Relaxed structures from a DFT study of the reaction O-ZnEt* + H2O → O-Zn(OH)* + C2H6 (co-reactant's ligand exchange; following O-H* + ZnEt2 → O-ZnEt* + C2H6; the grafted Zn is bonded to one O and one OH of the surface) on hydroxylated bixbyite In2O3(111), with 3.4 bridging OH per nm²

They can include metastable forms and reference structures, such as a clean host or a free molecule. Learned potentials proposed many of the starting structures, and made any amorphous part.

A slab (C2H18In48O79Zn), relaxed in r2SCAN+rVV10 with the first 49 atoms held:
148
Lattice="14.3236 0 0 -7.1618 12.4046 0 0 0 27.5" pbc="T T F"
H 4.276 0.312 6.001
H 11.913 3.546 6
H 5.291 8.563 6
H 0.086 6.326 6.257
H -1.729 9.163 6.256
H 1.632 9.319 6.257
O 4.125 0.157 6.938
O 12.12 3.493 6.937
O 5.232 8.755 6.94
O -0.043 6.332 7.211
O 1.694 9.202 7.21
O -1.659 9.272 7.21
O 3.449 5.996 7.621
O -3.697 6.417 7.621
O 0.241 12.394 7.621
O 8.838 3.029 7.812
O 5.363 3.233 7.812
O 7.277 6.14 7.812
O 10.528 0.131 7.859
O 2.008 3.218 7.858
O 8.942 9.053 7.859
In -1.904 5.331 8.169
In 3.492 8.091 8.17
In -1.595 11.385 8.169
In 3.666 1.933 8.328
In 7.031 1.986 8.265
In 10.812 2.209 8.328
In 9.084 5.096 8.264
In 5.364 5.319 8.264
In 7 8.26 8.328
In -0.003 8.269 8.389
In 1.7 5.216 8.525
In -3.497 8.32 8.525
In 1.79 11.269 8.525
In 0.347 2.245 8.673
In -5.394 10.978 8.673
In 5.04 11.583 8.672
O 1.87 0.644 8.817
O 12.826 1.298 8.816
O 6.782 10.46 8.818
O -0.257 4.351 9.133
O 3.517 10.007 9.134
O -3.268 10.448 9.133
O 5.279 0.783 9.196
O 11.002 4.181 9.196
O 5.197 7.437 9.195
O -1.653 7.294 9.305
O 1.667 7.327 9.305
O -0.021 10.185 9.306
O 7.329 2.236 10.334
O 5.455 4.94 10.327
O 8.726 5.185 10.342
O 10.544 1.832 10.549
O 3.472 2.354 10.523
O 7.453 8.202 10.52
O 1.942 4.892 10.686
O -3.906 8.272 10.689
O 1.956 11.649 10.71
O 0.301 2.032 10.839
O -5.553 11.141 10.833
O 5.258 11.646 10.846
In 12.552 1.353 11.144
In 2.05 0.87 11.169
In 5.383 1.318 11.182
In 10.498 4.034 11.209
In 5.571 7.073 11.209
In 6.893 10.178 11.158
In 0.005 4.152 11.306
In -3.582 10.333 11.309
In 3.57 10.323 11.325
In 7.163 4.117 11.369
In 8.769 1.181 11.53
In 3.815 4.233 11.46
In 1.788 6.937 11.46
In 8.906 6.977 11.466
In -2.06 7.388 11.457
In 0.266 10.476 11.453
O -0.286 6.262 11.777
O 1.87 9.027 11.792
O -1.607 9.533 11.768
O -1.924 3.402 11.923
O 5.198 9.042 11.95
O -3.267 12.393 11.953
O 6.854 0.077 12.065
O 10.841 5.916 12.133
O 3.767 6.425 12.121
O 5.597 3.043 12.386
O 8.89 3.25 12.397
O 7 6.017 12.376
O 1.625 0.972 13.308
O 12.691 0.98 13.265
O 7.253 10.45 13.264
O 0.275 3.964 13.479
O 3.316 4.082 13.461
O 9.031 7.461 13.47
O -3.879 10.183 13.47
O 3.559 10.655 13.483
O 9.064 0.728 13.655
O 1.499 7.003 13.816
O -1.857 7.622 13.792
O 0.328 10.298 13.792
In -0.332 6.048 13.961
In 2.076 9.107 14.001
In -1.786 9.682 13.952
In -1.672 3.078 14.085
In 5.395 9.449 14.117
In -3.74 12.337 14.111
In 7.102 0.08 14.178
In 7.155 12.362 14.219
In 3.514 6.068 14.321
In 10.659 6.334 14.332
In 10.977 0.176 14.406
In 1.879 2.936 14.466
In 8.952 2.941 14.48
In 5.191 3.189 14.453
In 7.284 6.288 14.454
In 8.761 9.281 14.46
O -1.988 5.067 14.781
O 3.845 8.125 14.765
O -1.864 11.614 14.792
O 7.009 2.124 14.897
O 8.953 5.03 14.892
O 5.472 5.236 14.899
O 3.656 1.84 15.032
O 10.902 2.285 14.971
O 6.934 8.293 15.05
O 5.549 11.406 15.281
O 0.028 1.952 15.393
O -5.46 11.39 15.395
O 2.184 4.792 15.689
O -4.078 8.121 15.685
H -0.094 1.959 16.348
O 2.023 9.491 16.263
H 2.812 8.924 16.36
H 2.35 10.421 16.408
H -5.429 11.479 16.354
O 3.16 11.902 16.433
H 2.325 4.776 16.64
H -4.173 8.007 16.634
H 9.902 0.176 16.972
Zn 4.974 11.258 17.077
H 7.234 9.39 17.786
H 7.797 10.955 18.381
C 7.128 10.115 18.598
C 5.677 10.588 18.748
H 5.041 9.755 19.065
H 7.505 9.645 19.513
H 5.594 11.343 19.535

A slab (C2H18In48O79Zn), relaxed in r2SCAN+rVV10 with the first 49 atoms held:
148
Lattice="14.3236 0 0 -7.1618 12.4046 0 0 0 27.5" pbc="T T F"
H 4.276 0.312 6.001
H 11.913 3.546 6
H 5.291 8.563 6
H 0.086 6.326 6.257
H -1.729 9.163 6.256
H 1.632 9.319 6.257
O 4.125 0.157 6.938
O 12.12 3.493 6.937
O 5.232 8.755 6.94
O -0.043 6.332 7.211
O 1.694 9.202 7.21
O -1.659 9.272 7.21
O 3.449 5.996 7.621
O -3.697 6.417 7.621
O 0.241 12.394 7.621
O 8.838 3.029 7.812
O 5.363 3.233 7.812
O 7.277 6.14 7.812
O 10.528 0.131 7.859
O 2.008 3.218 7.858
O 8.942 9.053 7.859
In -1.904 5.331 8.169
In 3.492 8.091 8.17
In -1.595 11.385 8.169
In 3.666 1.933 8.328
In 7.031 1.986 8.265
In 10.812 2.209 8.328
In 9.084 5.096 8.264
In 5.364 5.319 8.264
In 7 8.26 8.328
In -0.003 8.269 8.389
In 1.7 5.216 8.525
In -3.497 8.32 8.525
In 1.79 11.269 8.525
In 0.347 2.245 8.673
In -5.394 10.978 8.673
In 5.04 11.583 8.672
O 1.87 0.644 8.817
O 12.826 1.298 8.816
O 6.782 10.46 8.818
O -0.257 4.351 9.133
O 3.517 10.007 9.134
O -3.268 10.448 9.133
O 5.279 0.783 9.196
O 11.002 4.181 9.196
O 5.197 7.437 9.195
O -1.653 7.294 9.305
O 1.667 7.327 9.305
O -0.021 10.185 9.306
O 7.328 2.238 10.333
O 5.454 4.94 10.327
O 8.726 5.186 10.34
O 10.545 1.832 10.549
O 3.471 2.354 10.523
O 7.453 8.204 10.521
O 1.941 4.893 10.686
O -3.906 8.272 10.689
O 1.958 11.648 10.711
O 0.3 2.032 10.839
O -5.554 11.141 10.835
O 5.258 11.646 10.847
In 12.551 1.351 11.146
In 2.049 0.87 11.169
In 5.382 1.318 11.181
In 10.499 4.033 11.209
In 5.571 7.075 11.209
In 6.892 10.179 11.162
In 0.004 4.152 11.306
In -3.582 10.334 11.308
In 3.572 10.322 11.326
In 7.162 4.119 11.368
In 8.767 1.182 11.525
In 3.814 4.233 11.459
In 1.788 6.939 11.461
In 8.907 6.977 11.464
In -2.059 7.388 11.457
In 0.268 10.476 11.453
O -0.285 6.262 11.777
O 1.873 9.028 11.796
O -1.607 9.534 11.768
O -1.924 3.398 11.926
O 5.201 9.042 11.954
O -3.27 12.393 11.952
O 6.851 0.075 12.063
O 10.844 5.915 12.132
O 3.767 6.425 12.12
O 5.597 3.042 12.386
O 8.889 3.253 12.394
O 6.999 6.017 12.376
O 1.624 0.976 13.309
O 12.689 0.972 13.27
O 7.248 10.454 13.272
O 0.276 3.965 13.479
O 3.317 4.082 13.46
O 9.035 7.462 13.466
O -3.881 10.183 13.469
O 3.571 10.656 13.487
O 9.059 0.732 13.642
O 1.499 7.005 13.817
O -1.856 7.623 13.791
O 0.33 10.299 13.791
In -0.331 6.049 13.961
In 2.078 9.109 14.006
In -1.786 9.683 13.951
In -1.67 3.078 14.087
In 5.396 9.449 14.128
In -3.739 12.339 14.109
In 7.103 0.08 14.175
In 7.156 12.364 14.224
In 3.514 6.067 14.32
In 10.661 6.335 14.328
In 10.966 0.179 14.399
In 1.879 2.938 14.466
In 8.951 2.943 14.476
In 5.192 3.188 14.453
In 7.284 6.287 14.452
In 8.763 9.28 14.457
O -1.987 5.069 14.781
O 3.847 8.121 14.762
O -1.864 11.614 14.79
O 7.009 2.124 14.894
O 8.954 5.032 14.891
O 5.473 5.235 14.897
O 3.656 1.841 15.033
O 10.901 2.29 14.964
O 6.938 8.291 15.046
O 5.563 11.402 15.312
O 0.022 1.955 15.396
O -5.456 11.397 15.396
O 2.181 4.79 15.69
O -4.075 8.123 15.682
O 2.045 9.517 16.256
H -0.106 1.974 16.351
H 2.835 8.952 16.354
H 2.374 10.454 16.387
H -5.408 11.508 16.352
O 3.125 11.929 16.395
H 2.332 4.769 16.639
H -4.173 8.002 16.631
H 9.838 0.201 16.912
Zn 5.047 11.482 17.099
C 5.271 11.428 19.015
H 5.507 10.399 19.302
H 6.144 12.023 19.298
H 10.951 0.552 19.513
H 3.147 11.32 19.512
C 4.027 11.919 19.76
H 4.155 11.869 20.845

A slab (C2H18In48O79Zn), relaxed in r2SCAN+rVV10 with the first 49 atoms held:
148
Lattice="14.3236 0 0 -7.1618 12.4046 0 0 0 27.5" pbc="T T F"
H 4.276 0.312 6.001
H 11.913 3.546 6
H 5.291 8.563 6
H 0.086 6.326 6.257
H -1.729 9.163 6.256
H 1.632 9.319 6.257
O 4.125 0.157 6.938
O 12.12 3.493 6.937
O 5.232 8.755 6.94
O -0.043 6.332 7.211
O 1.694 9.202 7.21
O -1.659 9.272 7.21
O 3.449 5.996 7.621
O -3.697 6.417 7.621
O 0.241 12.394 7.621
O 8.838 3.029 7.812
O 5.363 3.233 7.812
O 7.277 6.14 7.812
O 10.528 0.131 7.859
O 2.008 3.218 7.858
O 8.942 9.053 7.859
In -1.904 5.331 8.169
In 3.492 8.091 8.17
In -1.595 11.385 8.169
In 3.666 1.933 8.328
In 7.031 1.986 8.265
In 10.812 2.209 8.328
In 9.084 5.096 8.264
In 5.364 5.319 8.264
In 7 8.26 8.328
In -0.003 8.269 8.389
In 1.7 5.216 8.525
In -3.497 8.32 8.525
In 1.79 11.269 8.525
In 0.347 2.245 8.673
In -5.394 10.978 8.673
In 5.04 11.583 8.672
O 1.87 0.644 8.817
O 12.826 1.298 8.816
O 6.782 10.46 8.818
O -0.257 4.351 9.133
O 3.517 10.007 9.134
O -3.268 10.448 9.133
O 5.279 0.783 9.196
O 11.002 4.181 9.196
O 5.197 7.437 9.195
O -1.653 7.294 9.305
O 1.667 7.327 9.305
O -0.021 10.185 9.306
O 7.325 2.23 10.341
O 5.449 4.939 10.33
O 8.724 5.186 10.341
O 10.539 1.837 10.544
O 3.473 2.351 10.528
O 7.453 8.204 10.521
O 1.944 4.89 10.683
O -3.901 8.276 10.694
O 1.956 11.652 10.707
O 0.297 2.031 10.838
O -5.552 11.14 10.834
O 5.261 11.645 10.84
In 12.545 1.352 11.138
In 2.046 0.87 11.178
In 5.384 1.309 11.189
In 10.496 4.039 11.208
In 5.566 7.079 11.216
In 6.892 10.177 11.173
In 0.006 4.15 11.301
In -3.581 10.336 11.315
In 3.579 10.316 11.307
In 7.159 4.118 11.371
In 0.268 10.479 11.439
In 8.771 1.184 11.528
In 3.812 4.23 11.469
In 1.781 6.93 11.455
In 8.904 6.98 11.467
In -2.061 7.39 11.459
O -0.292 6.261 11.77
O 1.853 9.028 11.775
O -1.592 9.539 11.789
O -1.927 3.406 11.919
O 5.199 9.041 11.966
O -3.269 12.392 11.96
O 6.859 0.057 12.085
O 10.837 5.921 12.133
O 3.759 6.431 12.128
O 5.599 3.036 12.392
O 8.895 3.259 12.403
O 6.997 6.015 12.376
O 1.613 0.972 13.314
O 12.644 0.985 13.254
O 7.247 10.461 13.271
O 3.541 10.657 13.437
O 0.284 3.973 13.464
O 3.312 4.085 13.47
O 9.025 7.464 13.471
O -3.877 10.178 13.473
O 9.065 0.767 13.65
O 1.485 7.002 13.805
O -1.859 7.618 13.799
O 0.363 10.27 13.902
In -0.34 6.038 13.954
In 2.102 9.1 13.953
In -1.788 9.678 13.968
In -1.655 3.066 14.068
In -3.752 12.334 14.122
In 7.118 0.077 14.2
In 5.377 9.485 14.167
In 7.126 12.371 14.237
In 3.495 6.081 14.333
In 10.653 6.337 14.331
In 10.952 0.141 14.396
In 1.869 2.934 14.478
In 8.944 2.944 14.485
In 5.181 3.194 14.458
In 7.275 6.294 14.452
In 8.748 9.29 14.458
O -1.999 5.051 14.768
O 3.788 8.165 14.766
O -1.859 11.614 14.784
O 7.004 2.125 14.909
O 8.947 5.031 14.896
O 5.458 5.248 14.894
O 3.651 1.84 15.034
O 6.919 8.293 15.04
O 10.91 2.292 15.051
O 5.521 11.422 15.285
O -0.009 1.965 15.355
O -5.462 11.392 15.389
O 2.163 4.801 15.685
O -4.084 8.123 15.684
H -0.333 1.92 16.269
O 3.043 11.829 16.308
H -5.471 11.473 16.351
H 11.602 1.938 16.475
H 2.282 4.797 16.639
H -4.19 8.009 16.632
H 9.628 0.01 16.806
Zn 4.833 11.568 17.137
O 12.2 1.53 17.186
H 7.405 10.022 17.599
H 11.942 1.917 18.027
H -6.596 11.655 18.205
C 7.245 10.699 18.444
C 5.749 10.892 18.717
H 5.303 9.936 19.008
H 7.783 10.283 19.303
H 5.606 11.565 19.568

A slab (C2H18In48O79Zn), relaxed in r2SCAN+rVV10 with the first 49 atoms held:
148
Lattice="14.3236 0 0 -7.1618 12.4046 0 0 0 27.5" pbc="T T F"
H 4.276 0.312 6.001
H 11.913 3.546 6
H 5.291 8.563 6
H 0.086 6.326 6.257
H -1.729 9.163 6.256
H 1.632 9.319 6.257
O 4.125 0.157 6.938
O 12.12 3.493 6.937
O 5.232 8.755 6.94
O -0.043 6.332 7.211
O 1.694 9.202 7.21
O -1.659 9.272 7.21
O 3.449 5.996 7.622
O -3.696 6.416 7.621
O 0.241 12.394 7.621
O 8.838 3.029 7.812
O 5.363 3.233 7.812
O 7.277 6.14 7.812
O 10.528 0.13 7.859
O 2.008 3.218 7.858
O 8.942 9.052 7.859
In -1.904 5.331 8.169
In 3.492 8.091 8.17
In -1.595 11.385 8.169
In 3.666 1.933 8.328
In 7.031 1.986 8.265
In 10.812 2.209 8.328
In 9.084 5.096 8.264
In 5.364 5.319 8.264
In 7 8.26 8.328
In -0.003 8.269 8.389
In 1.7 5.216 8.525
In -3.497 8.32 8.525
In 1.79 11.269 8.525
In 0.347 2.245 8.673
In -5.394 10.978 8.673
In 5.04 11.583 8.672
O 1.87 0.644 8.817
O 12.826 1.298 8.816
O 6.782 10.46 8.818
O -0.257 4.351 9.133
O 3.517 10.007 9.134
O -3.268 10.448 9.133
O 5.279 0.783 9.196
O 11.002 4.181 9.196
O 5.198 7.437 9.195
O -1.653 7.294 9.305
O 1.667 7.327 9.305
O -0.021 10.185 9.306
O 7.329 2.236 10.334
O 5.454 4.94 10.327
O 8.726 5.186 10.341
O 10.544 1.832 10.549
O 3.472 2.354 10.523
O 7.453 8.203 10.52
O 1.942 4.893 10.686
O -3.906 8.272 10.69
O 1.957 11.648 10.712
O 0.302 2.033 10.838
O -5.553 11.142 10.833
O 5.258 11.646 10.846
In 12.552 1.353 11.142
In 2.05 0.87 11.169
In 5.382 1.317 11.182
In 10.499 4.033 11.21
In 5.571 7.075 11.21
In 6.892 10.178 11.16
In 0.005 4.153 11.306
In -3.582 10.334 11.309
In 3.571 10.321 11.324
In 7.163 4.118 11.368
In 8.768 1.181 11.528
In 3.814 4.233 11.46
In 1.788 6.938 11.46
In 8.906 6.977 11.465
In -2.059 7.388 11.457
In 0.267 10.476 11.454
O -0.284 6.263 11.778
O 1.871 9.028 11.794
O -1.607 9.534 11.769
O -1.923 3.402 11.924
O 5.199 9.042 11.955
O -3.268 12.393 11.955
O 6.853 0.076 12.065
O 10.843 5.915 12.133
O 3.766 6.426 12.121
O 5.598 3.042 12.387
O 8.89 3.25 12.396
O 6.999 6.016 12.376
O 1.625 0.978 13.308
O 12.693 0.978 13.262
O 7.255 10.448 13.264
O 0.277 3.966 13.479
O 3.317 4.083 13.461
O 9.034 7.461 13.468
O -3.88 10.183 13.47
O 3.562 10.656 13.484
O 9.061 0.727 13.653
O 1.499 7.007 13.82
O -1.856 7.622 13.791
O 0.328 10.297 13.796
In -0.331 6.049 13.962
In 2.077 9.11 14.003
In -1.789 9.682 13.953
In -1.668 3.078 14.086
In 5.397 9.453 14.13
In -3.742 12.338 14.115
In 7.099 0.08 14.177
In 7.159 12.36 14.216
In 3.513 6.067 14.321
In 10.661 6.334 14.33
In 10.976 0.176 14.39
In 1.879 2.936 14.467
In 8.953 2.942 14.478
In 5.192 3.189 14.454
In 7.284 6.289 14.453
In 8.762 9.281 14.459
O -1.987 5.067 14.781
O 3.847 8.122 14.762
O -1.865 11.614 14.793
O 7.01 2.124 14.896
O 8.954 5.031 14.89
O 5.473 5.236 14.897
O 3.657 1.842 15.034
O 10.904 2.286 14.964
O 6.938 8.292 15.05
O 5.557 11.403 15.284
O 0.021 1.953 15.396
O -5.459 11.396 15.393
O 2.181 4.791 15.69
O -4.074 8.122 15.683
H 2.89 8.956 16.313
O 2.096 9.525 16.262
H -0.104 1.971 16.352
H 2.426 10.452 16.408
H -5.451 11.51 16.351
O 3.2 11.966 16.45
H 2.327 4.772 16.64
H -4.167 8.005 16.632
H 9.889 0.242 16.94
Zn 5.085 11.635 17.103
H 0.745 0.033 18.15
H 7.797 10.674 18.194
C 7.492 11.591 18.708
C 5.966 11.684 18.824
H 12.842 0.192 19.356
H 5.588 10.855 19.429
H -6.338 11.591 19.685

A slab (C2H16In48O78Zn), relaxed in r2SCAN+rVV10 with the first 49 atoms held:
145
Lattice="14.3236 0 0 -7.1618 12.4046 0 0 0 27.5" pbc="T T F"
H 4.276 0.312 6.001
H 11.913 3.546 6
H 5.291 8.563 6
H 0.086 6.326 6.257
H -1.729 9.163 6.256
H 1.632 9.319 6.257
O 4.125 0.157 6.938
O 12.12 3.493 6.937
O 5.232 8.755 6.94
O -0.043 6.332 7.211
O 1.694 9.202 7.21
O -1.659 9.272 7.21
O 3.449 5.996 7.622
O -3.696 6.416 7.621
O 0.241 12.394 7.621
O 8.838 3.029 7.812
O 5.363 3.233 7.812
O 7.277 6.14 7.812
O 10.528 0.13 7.859
O 2.008 3.218 7.858
O 8.942 9.052 7.859
In -1.904 5.331 8.169
In 3.492 8.091 8.17
In -1.595 11.385 8.169
In 3.666 1.933 8.328
In 7.031 1.986 8.265
In 10.812 2.209 8.328
In 9.084 5.096 8.264
In 5.364 5.319 8.264
In 7 8.26 8.328
In -0.003 8.269 8.389
In 1.7 5.216 8.525
In -3.497 8.32 8.525
In 1.79 11.269 8.525
In 0.347 2.245 8.673
In -5.394 10.978 8.673
In 5.04 11.583 8.672
O 1.87 0.644 8.817
O 12.826 1.298 8.816
O 6.782 10.46 8.818
O -0.257 4.351 9.133
O 3.517 10.007 9.134
O -3.268 10.448 9.133
O 5.279 0.783 9.196
O 11.002 4.181 9.196
O 5.198 7.437 9.195
O -1.653 7.294 9.305
O 1.667 7.327 9.305
O -0.021 10.185 9.306
O 7.324 2.227 10.34
O 5.447 4.94 10.33
O 8.722 5.185 10.339
O 10.543 1.832 10.55
O 3.471 2.351 10.527
O 7.454 8.203 10.519
O 1.942 4.892 10.687
O -3.9 8.275 10.693
O 1.951 11.654 10.703
O 0.299 2.032 10.839
O -5.55 11.14 10.833
O 5.264 11.648 10.841
In 2.045 0.869 11.177
In 5.384 1.31 11.187
In 12.55 1.351 11.152
In 10.496 4.032 11.209
In 5.568 7.074 11.211
In 6.896 10.179 11.162
In 0.001 4.149 11.306
In -3.58 10.335 11.313
In 3.575 10.332 11.308
In 7.158 4.116 11.368
In 0.265 10.481 11.439
In 8.77 1.182 11.534
In 3.811 4.231 11.468
In 1.782 6.934 11.457
In 8.906 6.976 11.463
In -2.061 7.388 11.46
O -0.289 6.26 11.775
O 1.857 9.034 11.777
O -1.594 9.538 11.787
O -1.926 3.4 11.925
O 5.198 9.042 11.948
O -3.271 12.392 11.956
O 6.85 0.053 12.084
O 10.839 5.915 12.131
O 3.76 6.437 12.132
O 5.593 3.04 12.388
O 8.885 3.258 12.396
O 6.997 6.015 12.373
O 1.614 0.966 13.317
O 12.683 0.975 13.274
O 7.253 10.457 13.266
O 3.556 10.676 13.44
O 0.271 3.964 13.477
O 3.309 4.091 13.467
O 9.03 7.463 13.464
O -3.879 10.181 13.474
O 9.055 0.742 13.644
O 1.489 7.01 13.809
O -1.862 7.62 13.794
O 0.359 10.267 13.899
In -0.337 6.042 13.96
In 2.106 9.117 13.952
In -1.787 9.678 13.967
In -1.677 3.072 14.089
In 5.384 9.468 14.117
In -3.746 12.337 14.113
In 7.117 0.077 14.201
In 7.134 12.356 14.247
In 3.492 6.088 14.337
In 10.652 6.333 14.33
In 10.96 0.177 14.426
In 7.275 6.288 14.449
In 1.872 2.934 14.465
In 8.946 2.945 14.481
In 5.183 3.198 14.455
In 8.751 9.281 14.453
O -1.995 5.067 14.779
O 3.788 8.182 14.779
O -1.86 11.613 14.786
O 7 2.131 14.898
O 8.942 5.036 14.889
O 5.451 5.255 14.896
O 3.651 1.842 15.032
O 10.893 2.295 14.966
O 6.916 8.289 15.028
O 5.526 11.381 15.301
O 0.016 1.955 15.395
O -5.465 11.388 15.4
O 2.164 4.803 15.686
O -4.088 8.123 15.685
H -0.127 1.968 16.348
O 3.035 11.753 16.281
H -5.427 11.488 16.357
H 2.3 4.795 16.638
H -4.204 7.993 16.63
H 2.548 12.32 16.885
Zn 4.698 10.921 16.982
H 5.857 8.133 17.512
H 4.157 8.04 17.909
C 5.123 8.388 18.28
C 5.11 9.894 18.573
H 6.082 10.21 18.962
H 5.361 7.807 19.178
H 4.377 10.128 19.351

A slab (C2H16In48O78Zn), relaxed in r2SCAN+rVV10 with the first 49 atoms held:
145
Lattice="14.3236 0 0 -7.1618 12.4046 0 0 0 27.5" pbc="T T F"
H 4.276 0.312 6.001
H 11.913 3.546 6
H 5.291 8.563 6
H 0.086 6.326 6.257
H -1.729 9.163 6.256
H 1.632 9.319 6.257
O 4.125 0.157 6.938
O 12.12 3.493 6.937
O 5.232 8.755 6.94
O -0.043 6.332 7.211
O 1.694 9.202 7.21
O -1.659 9.272 7.21
O 3.449 5.996 7.622
O -3.696 6.416 7.621
O 0.241 12.394 7.621
O 8.838 3.029 7.812
O 5.363 3.233 7.812
O 7.277 6.14 7.812
O 10.528 0.13 7.859
O 2.008 3.218 7.858
O 8.942 9.052 7.859
In -1.904 5.331 8.169
In 3.492 8.091 8.17
In -1.595 11.385 8.169
In 3.666 1.933 8.328
In 7.031 1.986 8.265
In 10.812 2.209 8.328
In 9.084 5.096 8.264
In 5.364 5.319 8.264
In 7 8.26 8.328
In -0.003 8.269 8.389
In 1.7 5.216 8.525
In -3.497 8.32 8.525
In 1.79 11.269 8.525
In 0.347 2.245 8.673
In -5.394 10.978 8.673
In 5.04 11.583 8.672
O 1.87 0.644 8.817
O 12.826 1.298 8.816
O 6.782 10.46 8.818
O -0.257 4.351 9.133
O 3.517 10.007 9.134
O -3.268 10.448 9.133
O 5.279 0.783 9.196
O 11.002 4.181 9.196
O 5.198 7.437 9.195
O -1.653 7.294 9.305
O 1.667 7.327 9.305
O -0.021 10.185 9.306
O 7.325 2.226 10.341
O 5.448 4.94 10.329
O 8.723 5.185 10.34
O 10.542 1.832 10.55
O 3.472 2.351 10.526
O 7.453 8.203 10.52
O 1.942 4.891 10.686
O -3.901 8.276 10.694
O 1.952 11.653 10.705
O 0.301 2.032 10.838
O -5.55 11.14 10.833
O 5.263 11.648 10.842
In 12.55 1.352 11.149
In 2.047 0.869 11.175
In 5.385 1.31 11.187
In 10.496 4.033 11.209
In 5.567 7.077 11.212
In 6.894 10.178 11.164
In 0.002 4.149 11.305
In -3.579 10.336 11.313
In 3.576 10.331 11.311
In 7.159 4.116 11.368
In 0.265 10.48 11.438
In 8.771 1.181 11.536
In 3.812 4.231 11.465
In 1.781 6.933 11.454
In 8.905 6.977 11.464
In -2.061 7.388 11.459
O -0.29 6.26 11.773
O 1.857 9.033 11.776
O -1.592 9.538 11.788
O -1.926 3.403 11.922
O 5.195 9.043 11.955
O -3.268 12.393 11.957
O 6.852 0.053 12.085
O 10.837 5.917 12.132
O 3.759 6.436 12.129
O 5.594 3.04 12.388
O 8.886 3.255 12.396
O 6.996 6.015 12.374
O 1.618 0.968 13.315
O 12.685 0.98 13.268
O 7.255 10.453 13.262
O 3.551 10.675 13.449
O 0.272 3.964 13.476
O 3.311 4.09 13.466
O 9.028 7.465 13.466
O -3.876 10.181 13.472
O 9.055 0.738 13.652
O 1.488 7.005 13.806
O -1.86 7.619 13.793
In 2.105 9.109 13.948
O 0.36 10.265 13.905
In -0.338 6.041 13.957
In -1.787 9.677 13.967
In -1.675 3.074 14.086
In 5.382 9.473 14.133
In -3.745 12.336 14.117
In 7.114 0.078 14.201
In 7.14 12.357 14.236
In 3.493 6.085 14.332
In 10.652 6.335 14.33
In 10.966 0.178 14.419
In 7.274 6.293 14.449
In 1.873 2.934 14.465
In 8.947 2.947 14.482
In 5.184 3.198 14.454
In 8.752 9.285 14.453
O -1.995 5.067 14.779
O 3.788 8.175 14.773
O -1.859 11.612 14.788
O 7.002 2.132 14.899
O 8.942 5.038 14.891
O 5.453 5.254 14.894
O 3.654 1.843 15.031
O 10.894 2.297 14.963
O 6.917 8.293 15.036
O 5.536 11.392 15.285
O 0.018 1.957 15.392
O -5.462 11.387 15.392
O 2.164 4.8 15.686
O -4.084 8.125 15.681
H -0.119 1.965 16.346
H -5.462 11.458 16.354
O 3.11 11.837 16.35
H 2.299 4.791 16.638
H -4.183 8.008 16.63
H 9.762 0.023 16.911
Zn 4.806 11.194 17.075
H 7.426 9.747 17.619
H 7.68 11.39 18.231
C 7.214 10.422 18.453
C 5.705 10.57 18.672
H 5.271 9.601 18.938
H 7.723 10.026 19.338
H 5.501 11.234 19.516
